Relaxed structures from a DFT study of these cases:
- an O vacancy with added 2 H near the interface of amorphous HfO2 on amorphous In3GaZn2O8
- an O vacancy near the interface of amorphous HfO2 on amorphous In3GaZn2O8

They can include metastable forms and reference structures, such as a clean host or a free molecule. Learned potentials proposed many of the starting structures, and made any amorphous part.

A periodic cell (Ga10H2Hf40In30O159Zn20, charge +4), relaxed in r2SCAN:
261
Lattice="11 0 0 0 11 0 0 0 26.6804" pbc="T T T"
O 4.356 5.76 0.313
In 1.752 9.179 0.3
H 3.389 0.214 0.547
Ga 0.857 4.077 0.709
O 3.613 8.356 0.721
O 10.501 5.402 0.908
H 4.834 0.319 0.951
In 9.7 1.808 0.965
Zn 4.977 1.978 1.136
O 0.391 7.786 1.155
O 6.97 9.774 1.329
O 7.008 5.304 1.437
Zn 6.877 7.369 1.4
O 8.819 7.41 1.638
In 9.773 9.334 1.826
O 0.541 2.652 1.927
O 1.958 5.049 1.941
O 0.805 10.213 1.94
In 3.704 6.515 2.096
In 4.936 9.549 2.105
Zn 7.244 0.49 2.182
In 8.877 5.263 2.344
In 1.755 1.019 2.416
Ga 0.75 6.424 2.405
O 9.23 0.284 2.457
O 3.504 2.196 2.492
O 6.374 2.29 2.55
Zn 5.962 4.152 2.53
O 9.113 3.181 2.794
O 5.414 7.603 2.781
O 3.18 10.437 3.037
Zn 3.013 3.871 3.328
O 2.148 7.312 3.262
O 4.604 5.046 3.492
O 5.855 10.782 3.62
O 10.52 5.88 3.663
In 1.619 9.196 3.778
Zn 4.343 0.949 3.87
O 10.342 9.063 3.927
Zn 7.728 2.419 4.004
In 10.944 3.498 4.014
O 0.651 1.32 4.281
O 7.895 5.627 4.261
In 9.94 0.088 4.553
In 5.776 6.605 4.689
In 9.242 7.373 4.683
O 1.829 3.975 4.818
O 7.293 8.113 4.901
O 8.049 0.73 4.996
In 6.667 9.966 5.377
O 3.487 1.38 5.495
O 7.048 3.109 5.722
O 9.778 3.681 5.696
O 3.852 6.932 5.694
O 1.881 9.274 5.819
Ga 8.087 4.667 5.887
In 2.623 5.293 6.234
In 1.543 1.228 6.258
O 6.292 5.502 6.391
O 4.763 9.733 6.373
O 10.706 0.066 6.533
O 9.906 7.953 6.556
Ga 3.396 8.473 6.587
Ga 4.254 0.439 6.903
Zn 5.498 3.604 6.874
In 7.649 1.452 7.021
Zn 0.329 9.181 6.997
O 7.496 10.381 7.239
O 5.564 1.605 7.423
O 3.828 4.231 7.508
O 8.796 5.345 7.48
O 1.034 5.567 7.501
In 10.58 4.019 7.702
O 2.732 0.346 7.91
O 0.862 2.308 7.944
Ga 9.137 7.091 7.946
O 9.111 2.344 8.134
Zn 6.378 6.084 8.198
O 2.878 8.085 8.321
In 10.358 0.601 8.589
O 6.328 4.094 8.8
O 7.533 7.589 8.762
O 0.521 9.775 8.874
Zn 1.45 6.746 9.011
In 7.036 9.707 9.119
O 10.415 7.053 9.281
Zn 5.422 1.33 9.438
Zn 2.147 1.965 9.357
In 2.661 9.825 9.506
In 4.318 4.478 9.576
O 4.97 10.399 9.595
O 7.291 1.215 9.687
O 9.076 10.075 9.743
In 8.017 3.412 9.756
O 10.057 4.285 9.807
O 5.286 6.436 9.83
O 3.991 2.458 9.893
O 2.638 5.652 10.241
Ga 10.521 8.837 10.267
O 10.496 1.212 10.565
O 2.318 0.479 10.717
O 1.313 7.983 10.71
Ga 9.813 5.953 10.791
In 7.014 7.101 11.028
In 3.759 7.216 11.072
In 8.547 0.601 11.246
O 1.658 2.958 11.221
O 8.018 5.3 11.169
O 6.659 9.138 11.19
O 9.186 7.711 11.331
In 10.604 3.087 11.585
O 3.517 9.171 11.576
Ga 5.132 10.142 11.566
O 8.501 2.721 11.745
Zn 0.842 0.458 11.918
In 3.587 1.959 11.944
O 4.056 4.098 12.081
In 2.031 4.802 12.131
O 10.875 9.733 12.088
O 5.433 0.911 12.218
O 10.877 5.268 12.183
O 5.379 6.792 12.525
In 1.343 8.332 12.794
Zn 8.044 4.239 12.889
In 9.159 8.822 13.114
O 8.139 10.754 13.065
O 10.743 1.514 13.152
Ga 4.993 5.13 13.247
O 2.578 6.594 13.209
O 2.48 0.936 13.464
O 5.182 9.877 13.646
O 6.387 4.083 13.761
O 10.699 7.511 13.888
O 1.179 3.896 13.954
O 7.715 7.712 14.023
Zn 5.862 8.072 13.969
Hf 6.333 0.438 14.22
Zn 3.351 10.354 14.311
O 9.19 4.591 14.398
Hf 10.965 5.591 14.392
Zn 9.676 0.696 14.598
Hf 1.144 1.997 14.708
O 2.21 8.77 14.687
O 5.141 1.927 15.041
O 4.32 5.299 14.988
Hf 3.128 6.978 15.339
O 0.415 10.961 15.348
O 8.037 0.353 15.42
Zn 8.275 6.737 15.531
O 10.322 2.401 15.595
O 4.877 7.989 15.637
Hf 5.795 3.883 15.731
O 1.471 5.908 15.84
O 5.792 10.764 16.145
O 2.418 2.396 16.197
O 3.046 10.758 16.236
O 7.445 2.759 16.336
O 7.005 5.393 16.343
O 9.964 5.956 16.263
Hf 9.17 3.889 16.424
Hf 1.311 9.732 16.621
Hf 4.311 1.198 16.823
O 7.612 7.929 17.022
Hf 5.79 8.939 17.173
Hf 7.773 0.903 17.322
O 4.646 3.39 17.311
O 2.493 7.835 17.277
O 10.778 8.292 17.346
O 0.097 4.066 17.54
Hf 0.627 6.433 17.657
O 9.468 10.664 17.657
Hf 1.983 3.313 17.9
O 9.226 2.066 18.217
O 8.583 4.62 18.233
O 5.926 1.264 18.29
Hf 7.031 6.027 18.31
Hf 9.015 8.787 18.315
O 5.268 7.362 18.365
O 1.267 10.648 18.436
O 4.454 9.901 18.479
O 7.204 10.018 18.488
O 3.329 1.87 18.633
O 2.162 5.175 18.702
O 0.86 2.112 19.103
Hf 10.465 0.532 19.213
O 5.96 4.805 19.326
Hf 3.546 8.128 19.262
Hf 5.213 2.983 19.387
Hf 10.031 3.648 19.413
O 10.645 5.827 19.473
O 8.317 7.153 19.454
O 1.424 7.678 19.678
Hf 2.49 0.619 20.024
O 9.963 9.447 20.008
Hf 5.908 10.703 20.011
O 6.773 2.404 20.504
Hf 1.5 5.758 20.624
O 4.498 1.039 20.665
O 9.791 1.906 20.694
O 3.592 6.642 20.671
O 2.715 9.645 20.666
O 8.714 4.44 20.756
O 5.126 9.019 20.833
O 0.633 0.141 20.966
O 0.488 3.963 20.997
O 4.226 3.687 21.071
Hf 9.268 6.311 21.104
Hf 0.692 9.035 21.156
O 7.348 10.671 21.355
O 2.285 1.875 21.658
O 0.079 6.944 21.857
Hf 0.308 2.117 22.014
Hf 7.471 3.416 21.99
O 8.017 7.595 22.045
Hf 4.387 5.462 22.158
O 6.395 5.131 22.355
Hf 4.128 2.162 22.533
O 2.253 5.602 22.517
Hf 3.94 8.995 22.459
Hf 8.256 9.51 22.584
O 1.977 8.507 22.766
O 10.263 9.386 22.812
O 4.264 10.941 22.962
O 8.825 5.37 23.078
O 4.898 7.304 23.215
O 6.149 2.25 23.291
O 8.842 2.588 23.334
O 4.018 4.006 23.576
O 0.536 0.698 23.665
O 0.382 3.28 23.747
Hf 7.209 6.574 23.75
Hf 1.356 6.842 23.795
O 7.282 8.662 24.165
O 8.579 10.885 24.29
O 3.118 1.738 24.416
Hf 9.67 4.229 24.531
O 3.775 9.129 24.742
Hf 10.527 10.261 24.682
Hf 7.504 1.727 24.75
Hf 4.13 0.058 24.933
O 10.936 5.901 24.906
O 5.724 5.702 24.958
O 2.829 6.294 25.015
Hf 1.133 2.001 25.143
O 6.052 0.186 25.263
O 0.614 8.512 25.252
O 8.021 3.525 25.52
Hf 3.891 4.34 25.546
O 8.4 6.285 25.472
Hf 4.523 7.366 25.572
Hf 7.375 9.771 25.984
O 0.056 0.555 26.187
O 10.6 3.138 26.175
O 2.193 3.503 26.228
O 5.269 3.116 26.339
Zn 6.739 4.702 26.32
Hf 10.033 7.078 26.336
O 9.347 9.165 26.295
O 6.209 8.102 26.377
O 2.668 0.131 26.561
O 8.025 0.972 26.676

A periodic cell (Ga10H2Hf40In30O159Zn20), relaxed in r2SCAN:
261
Lattice="11 0 0 0 11 0 0 0 26.6804" pbc="T T T"
O 4.355 5.754 0.28
In 1.766 9.16 0.323
H 3.156 0.381 0.427
H 4.721 0.368 0.678
Ga 0.839 4.056 0.719
O 3.634 8.345 0.681
O 10.477 5.377 0.866
In 9.673 1.775 0.966
Zn 4.966 1.942 1.1
O 0.408 7.742 1.139
O 6.839 9.854 1.26
O 6.992 5.258 1.413
Zn 6.864 7.317 1.369
O 8.809 7.396 1.562
In 9.827 9.295 1.846
O 0.52 2.621 1.902
O 1.952 5.036 1.938
O 0.82 10.204 1.912
In 3.72 6.471 2.083
In 4.901 9.516 2.118
In 8.873 5.256 2.322
O 9.216 0.235 2.443
Zn 7.245 0.398 2.351
Ga 0.777 6.424 2.429
In 1.72 1.01 2.523
O 3.484 2.189 2.46
O 6.315 2.212 2.558
Zn 5.983 4.101 2.557
O 9.082 3.163 2.745
O 5.43 7.566 2.75
O 3.188 10.421 3.032
O 2.191 7.319 3.244
Zn 3.006 3.846 3.356
O 4.601 5.017 3.478
O 10.53 5.845 3.647
O 5.839 10.707 3.661
Zn 4.395 0.984 3.828
O 10.388 9.006 3.935
In 1.663 9.18 3.889
Zn 7.75 2.41 3.989
In 10.911 3.517 4.026
O 7.885 5.607 4.222
O 0.596 1.377 4.318
In 9.959 0.032 4.595
In 5.768 6.58 4.692
In 9.249 7.35 4.721
O 1.828 3.926 4.855
O 7.285 8.081 4.907
O 8.051 0.696 4.971
O 3.482 1.349 5.443
In 6.687 9.926 5.437
O 7.018 3.089 5.667
O 9.745 3.715 5.704
O 3.877 6.888 5.769
Ga 8.045 4.66 5.875
O 1.924 9.104 5.943
In 1.54 1.375 6.274
In 2.601 5.261 6.275
O 6.295 5.475 6.37
O 4.785 9.699 6.446
O 10.762 0.076 6.569
O 9.874 8.012 6.586
Ga 3.465 8.403 6.716
Ga 4.237 0.426 6.864
Zn 5.464 3.573 6.869
In 7.632 1.466 6.98
Zn 0.339 9.188 7.041
O 7.552 10.389 7.27
O 5.559 1.558 7.414
O 3.786 4.173 7.534
O 8.754 5.385 7.477
O 0.977 5.604 7.477
In 10.526 4.052 7.719
O 2.716 0.404 7.873
O 0.838 2.372 7.979
Ga 9.101 7.133 7.961
O 9.071 2.348 8.128
Zn 6.462 6.024 8.177
O 3.017 8.089 8.522
In 10.315 0.589 8.593
O 6.347 4.033 8.794
O 7.504 7.617 8.775
O 0.545 9.76 8.931
Zn 1.374 6.698 9.032
In 7.035 9.738 9.15
O 10.361 7.048 9.302
Zn 5.407 1.326 9.421
Zn 2.096 2.082 9.42
In 2.652 9.985 9.483
In 4.347 4.446 9.573
O 4.912 10.406 9.628
O 7.271 1.156 9.739
In 8.013 3.353 9.793
O 10.028 4.278 9.835
O 5.337 6.378 9.775
O 9.087 10.041 9.776
O 3.99 2.451 9.926
O 2.674 5.643 10.199
Ga 10.522 8.796 10.309
O 10.445 1.247 10.536
In 3.745 7.384 10.636
O 2.298 0.546 10.773
Ga 9.778 5.942 10.813
O 1.259 7.869 10.78
In 6.983 7.089 11.045
O 1.645 3.032 11.21
O 7.981 5.283 11.182
O 6.578 9.108 11.173
In 8.56 0.584 11.279
O 9.14 7.687 11.368
In 10.607 3.077 11.635
O 3.457 9.163 11.606
Ga 5.086 10.144 11.594
O 8.491 2.708 11.799
Zn 0.755 0.398 11.87
In 3.558 1.966 11.974
O 4.037 4.097 12.107
In 2.04 4.875 12.086
O 10.834 9.699 12.103
O 10.862 5.277 12.2
O 5.418 0.907 12.251
O 5.244 6.832 12.466
In 1.377 8.35 12.808
Zn 8.093 4.266 12.916
O 8.055 10.688 13.042
In 9.135 8.807 13.139
O 10.792 1.518 13.165
Ga 4.985 5.169 13.213
O 2.26 6.49 13.462
O 2.595 1.003 13.586
O 5.172 9.861 13.661
O 6.408 4.168 13.751
O 1.212 3.914 13.95
Zn 5.811 8.037 13.936
O 10.689 7.579 13.958
O 7.67 7.677 14.017
Hf 6.355 0.416 14.189
Zn 3.368 10.377 14.348
O 9.255 4.659 14.407
Hf 0.078 5.659 14.393
Zn 9.766 0.728 14.68
Hf 1.169 2.055 14.682
O 2.247 8.78 14.728
O 4.34 5.316 14.978
O 5.216 1.954 15.05
O 8.071 0.415 15.391
Hf 3.123 6.951 15.377
O 0.459 10.943 15.369
Zn 8.318 6.714 15.502
O 10.415 2.422 15.685
Hf 5.842 3.912 15.71
O 4.883 7.981 15.653
O 1.531 5.832 15.963
O 5.825 10.769 16.145
O 2.47 2.419 16.206
O 7.508 2.811 16.334
O 6.995 5.446 16.343
O 10.031 5.988 16.274
O 3.091 10.763 16.296
Hf 9.265 3.903 16.392
Hf 1.351 9.74 16.619
Hf 4.34 1.242 16.798
O 7.648 7.948 17.01
Hf 5.817 8.941 17.155
Hf 7.799 0.93 17.295
O 4.699 3.426 17.307
O 2.525 7.831 17.32
O 10.811 8.305 17.371
O 0.117 4.102 17.607
O 9.496 10.676 17.636
Hf 0.633 6.435 17.696
Hf 1.994 3.328 17.893
O 8.615 4.627 18.206
O 5.948 1.288 18.273
O 9.22 2.049 18.276
Hf 7.081 6.02 18.305
Hf 9.037 8.804 18.301
O 5.304 7.377 18.378
O 4.497 9.895 18.501
O 7.234 10.038 18.483
O 1.29 10.648 18.456
O 3.359 1.905 18.635
O 2.202 5.167 18.749
O 0.883 2.111 19.1
Hf 10.481 0.538 19.212
O 5.982 4.834 19.338
Hf 3.576 8.132 19.251
Hf 5.241 3.012 19.372
Hf 10.034 3.646 19.413
O 8.361 7.168 19.447
O 10.668 5.836 19.51
O 1.442 7.679 19.701
Hf 2.513 0.633 20.008
O 9.979 9.466 20.009
Hf 5.938 10.722 19.997
O 6.797 2.421 20.49
Hf 1.521 5.753 20.637
O 4.524 1.048 20.657
O 9.82 1.903 20.712
O 8.714 4.457 20.733
O 3.622 6.666 20.68
O 2.751 9.655 20.664
O 5.18 9.05 20.865
O 0.664 0.146 20.969
O 0.494 3.964 21.016
O 4.248 3.702 21.061
Hf 9.298 6.312 21.108
Hf 0.722 9.047 21.15
O 7.387 10.694 21.338
O 2.31 1.889 21.645
O 0.102 6.947 21.879
Hf 0.334 2.114 22.027
Hf 7.494 3.427 21.98
O 8.035 7.589 22.029
Hf 4.416 5.477 22.15
O 6.42 5.142 22.344
Hf 4.151 2.174 22.526
O 2.279 5.61 22.518
Hf 3.968 9.018 22.462
Hf 8.286 9.51 22.553
O 2.002 8.522 22.763
O 10.291 9.374 22.787
O 4.258 10.971 22.962
O 8.849 5.359 23.06
O 4.918 7.31 23.21
O 6.176 2.265 23.255
O 8.892 2.584 23.294
O 4.043 4.023 23.558
O 0.597 0.671 23.67
O 0.42 3.257 23.756
Hf 7.234 6.577 23.751
Hf 1.365 6.857 23.79
O 7.308 8.667 24.135
O 8.622 10.877 24.222
O 3.169 1.781 24.413
Hf 9.703 4.216 24.524
Hf 7.554 1.7 24.698
O 3.836 9.146 24.724
Hf 10.546 10.241 24.674
Hf 4.158 0.083 24.945
O 5.745 5.696 24.939
O 10.955 5.892 24.884
O 2.845 6.303 24.995
O 6.102 0.172 25.148
Hf 1.146 1.959 25.177
O 0.63 8.495 25.242
O 8.422 6.27 25.438
O 8.022 3.519 25.461
Hf 3.877 4.332 25.529
Hf 4.55 7.365 25.554
Hf 7.39 9.786 25.972
O 10.977 0.553 26.158
O 10.599 3.115 26.152
O 2.186 3.501 26.225
O 5.261 3.127 26.321
Zn 6.723 4.648 26.304
Hf 10.037 7.069 26.325
O 6.254 8.075 26.338
O 9.35 9.15 26.257
O 2.531 0.149 26.388
O 8.053 0.947 26.577

A periodic cell (Ga10H2Hf40In30O159Zn20), relaxed in r2SCAN:
261
Lattice="11 0 0 0 11 0 0 0 26.6804" pbc="T T T"
O 4.342 5.766 0.279
In 1.761 9.217 0.308
H 4.713 0.437 0.355
Ga 0.799 4.072 0.734
O 3.606 8.344 0.696
In 9.561 1.787 0.947
O 10.451 5.394 0.867
Zn 4.918 1.931 1.034
O 0.403 7.759 1.138
O 6.713 9.909 1.208
Zn 6.838 7.274 1.332
O 6.984 5.231 1.391
O 8.78 7.404 1.565
O 0.481 2.62 1.89
In 9.817 9.283 1.857
O 0.788 10.191 1.929
O 1.92 5.038 1.964
In 3.691 6.452 2.089
In 4.862 9.465 2.147
In 1.752 1 2.319
In 8.857 5.255 2.325
O 9.158 0.22 2.405
Zn 7.194 0.365 2.383
O 3.485 2.195 2.41
Ga 0.762 6.45 2.443
O 6.257 2.175 2.537
Zn 5.949 4.074 2.515
O 9.035 3.147 2.715
O 5.428 7.525 2.738
O 3.179 10.438 2.994
O 2.181 7.34 3.253
Zn 2.991 3.817 3.365
O 4.584 4.99 3.47
O 10.513 5.853 3.648
O 5.809 10.668 3.676
Zn 4.382 0.99 3.796
O 10.372 9.018 3.943
In 1.649 9.218 3.87
Zn 7.706 2.4 3.968
In 10.912 3.455 3.992
O 0.652 1.313 4.236
O 7.872 5.597 4.215
In 9.963 0.058 4.564
In 5.767 6.554 4.685
In 9.245 7.347 4.726
O 8.04 0.684 4.948
O 1.818 3.867 4.876
O 7.277 8.065 4.903
O 3.513 1.364 5.431
In 6.684 9.908 5.446
O 7.011 3.079 5.655
O 9.747 3.681 5.674
O 3.873 6.875 5.762
Ga 8.049 4.644 5.858
O 1.924 9.119 5.92
In 1.554 1.405 6.222
In 2.6 5.243 6.27
O 6.297 5.461 6.37
O 10.767 0.102 6.54
O 4.781 9.693 6.452
O 9.874 8.023 6.584
Ga 3.455 8.398 6.697
Ga 4.243 0.429 6.854
Zn 5.466 3.565 6.874
In 7.64 1.459 6.961
Zn 0.336 9.21 7.016
O 7.559 10.385 7.269
O 5.57 1.552 7.417
O 8.777 5.387 7.439
O 3.787 4.167 7.538
O 0.977 5.602 7.465
In 10.528 4.047 7.699
O 2.716 0.419 7.854
O 0.845 2.373 7.955
Ga 9.108 7.131 7.954
O 9.07 2.348 8.117
Zn 6.456 6.029 8.17
O 3.008 8.091 8.506
In 10.333 0.601 8.575
O 6.351 4.041 8.795
O 7.509 7.611 8.77
O 0.546 9.767 8.912
Zn 1.375 6.697 9.021
In 7.044 9.738 9.151
O 10.365 7.048 9.298
Zn 5.412 1.321 9.42
Zn 2.108 2.083 9.397
In 2.655 9.993 9.46
In 4.351 4.449 9.576
O 4.914 10.402 9.63
O 7.275 1.155 9.745
In 8.014 3.348 9.789
O 10.025 4.28 9.823
O 5.333 6.387 9.772
O 9.094 10.043 9.772
O 3.998 2.451 9.923
O 2.674 5.646 10.195
Ga 10.527 8.8 10.298
O 10.45 1.251 10.524
In 3.736 7.393 10.626
O 2.301 0.546 10.76
Ga 9.777 5.941 10.808
O 1.267 7.88 10.77
In 6.981 7.089 11.044
O 1.651 3.034 11.201
O 7.98 5.283 11.183
O 6.586 9.113 11.176
In 8.571 0.582 11.278
O 9.141 7.687 11.363
In 10.613 3.079 11.624
O 3.461 9.164 11.615
Ga 5.088 10.143 11.596
O 8.498 2.708 11.798
Zn 0.759 0.4 11.86
In 3.557 1.965 11.967
O 4.042 4.099 12.104
In 2.043 4.877 12.083
O 10.836 9.701 12.095
O 10.864 5.276 12.194
O 5.416 0.906 12.257
O 5.252 6.833 12.471
In 1.383 8.355 12.803
Zn 8.093 4.263 12.917
In 9.137 8.808 13.132
O 8.066 10.698 13.05
O 10.796 1.515 13.161
Ga 4.988 5.17 13.214
O 2.26 6.494 13.461
O 2.595 1.004 13.584
O 5.177 9.864 13.674
O 6.409 4.168 13.759
O 1.214 3.916 13.948
Zn 5.813 8.037 13.944
O 10.693 7.581 13.95
O 7.674 7.691 14.028
Hf 6.356 0.42 14.196
O 9.255 4.664 14.407
Hf 0.079 5.662 14.388
Zn 3.368 10.382 14.354
Zn 9.764 0.726 14.678
Hf 1.167 2.057 14.68
O 2.246 8.784 14.731
O 4.339 5.322 14.979
O 5.216 1.957 15.06
O 8.07 0.427 15.401
Hf 3.121 6.958 15.381
O 0.458 10.945 15.382
Zn 8.32 6.724 15.51
O 10.412 2.426 15.681
Hf 5.837 3.919 15.717
O 4.883 7.984 15.665
O 1.53 5.837 15.961
O 2.466 2.413 16.209
O 5.829 10.778 16.163
O 7.503 2.821 16.348
O 6.989 5.457 16.347
O 10.032 5.996 16.272
O 3.095 10.763 16.308
Hf 9.265 3.908 16.392
Hf 1.353 9.746 16.635
Hf 4.339 1.248 16.808
O 7.645 7.959 17.021
Hf 5.812 8.946 17.168
Hf 7.791 0.939 17.306
O 4.686 3.432 17.312
O 2.519 7.834 17.331
O 10.807 8.313 17.388
O 0.116 4.107 17.604
Hf 0.632 6.44 17.694
O 9.487 10.686 17.653
Hf 1.995 3.334 17.891
O 8.62 4.641 18.206
O 5.938 1.295 18.291
O 9.218 2.061 18.283
Hf 7.084 6.026 18.309
Hf 9.032 8.814 18.314
O 5.305 7.39 18.398
O 4.491 9.9 18.52
O 7.227 10.043 18.509
O 1.282 10.653 18.475
O 3.356 1.913 18.651
O 2.193 5.17 18.749
O 0.881 2.124 19.105
Hf 10.474 0.555 19.224
O 5.981 4.838 19.333
Hf 3.579 8.139 19.285
Hf 5.23 3.025 19.387
Hf 10.04 3.657 19.415
O 10.673 5.848 19.514
O 8.362 7.175 19.454
O 1.45 7.697 19.724
Hf 2.5 0.652 20.027
O 9.951 9.482 20.039
Hf 5.913 10.724 20.008
O 6.795 2.444 20.492
Hf 1.523 5.761 20.64
O 4.508 1.044 20.692
O 9.821 1.92 20.719
O 8.714 4.475 20.725
O 3.619 6.63 20.662
O 2.74 9.682 20.696
O 5.147 9.064 20.904
O 0.651 0.163 20.986
O 0.487 3.976 21.032
O 4.255 3.705 21.088
Hf 9.3 6.324 21.113
Hf 0.717 9.065 21.162
O 7.335 10.722 21.386
O 2.3 1.899 21.671
O 0.101 6.96 21.888
Hf 7.482 3.472 21.966
O 8.029 7.597 22.028
Hf 0.323 2.133 22.059
Hf 4.401 5.494 22.172
O 6.409 5.183 22.34
O 2.27 5.631 22.529
Hf 3.941 9.091 22.52
Hf 8.297 9.514 22.526
Hf 4.134 2.17 22.568
O 1.984 8.558 22.792
O 10.294 9.38 22.792
O 4.275 0.014 23.082
O 8.837 5.372 23.06
O 4.86 7.356 23.235
O 6.194 2.289 23.253
O 8.908 2.607 23.264
O 4.034 4.031 23.572
O 0.57 0.678 23.707
O 0.419 3.257 23.787
Hf 7.223 6.605 23.761
Hf 1.348 6.88 23.794
H 5.893 10.906 23.949
O 7.277 8.712 24.106
O 8.61 10.884 24.2
O 3.113 1.831 24.433
Hf 9.729 4.231 24.511
Hf 7.593 1.75 24.646
Hf 10.525 10.243 24.679
O 3.783 9.189 24.789
O 6.058 0.126 24.894
O 5.726 5.723 24.924
O 10.95 5.897 24.887
O 2.82 6.312 25.006
Hf 3.905 0.15 25.175
Hf 1.094 1.913 25.267
O 0.577 8.484 25.253
O 8.028 3.541 25.444
O 8.412 6.318 25.428
Hf 3.817 4.351 25.533
Hf 4.52 7.388 25.558
Hf 7.393 9.789 25.974
O 10.756 0.586 26.175
O 10.553 3.132 26.169
O 2.141 3.512 26.246
O 2.268 0.207 26.31
O 5.233 3.159 26.292
Zn 6.686 4.644 26.272
Hf 10.034 7.079 26.327
O 6.252 8.076 26.314
O 9.299 9.148 26.262
O 7.891 0.934 26.524
